Relaxed crystal structures

CaSiP2 (I-42d), relaxed in HSE06:
{"group": "I-42d", "cell": {"a": 6.585, "c": 7.987}, "sites": [["Ca", "4a", 0, 0, 0], ["Si", "4b", 0, 0, 0.5], ["P", "8d", 0.3282, 0.25, 0.125]]}

SnSiP2 (I-42d), relaxed in HSE06:
{"group": "I-42d", "cell": {"a": 6.587, "c": 7.904}, "sites": [["Sn", "4a", 0, 0, 0], ["Si", "4b", 0, 0, 0.5], ["P", "8d", 0.3236, 0.25, 0.125]]}
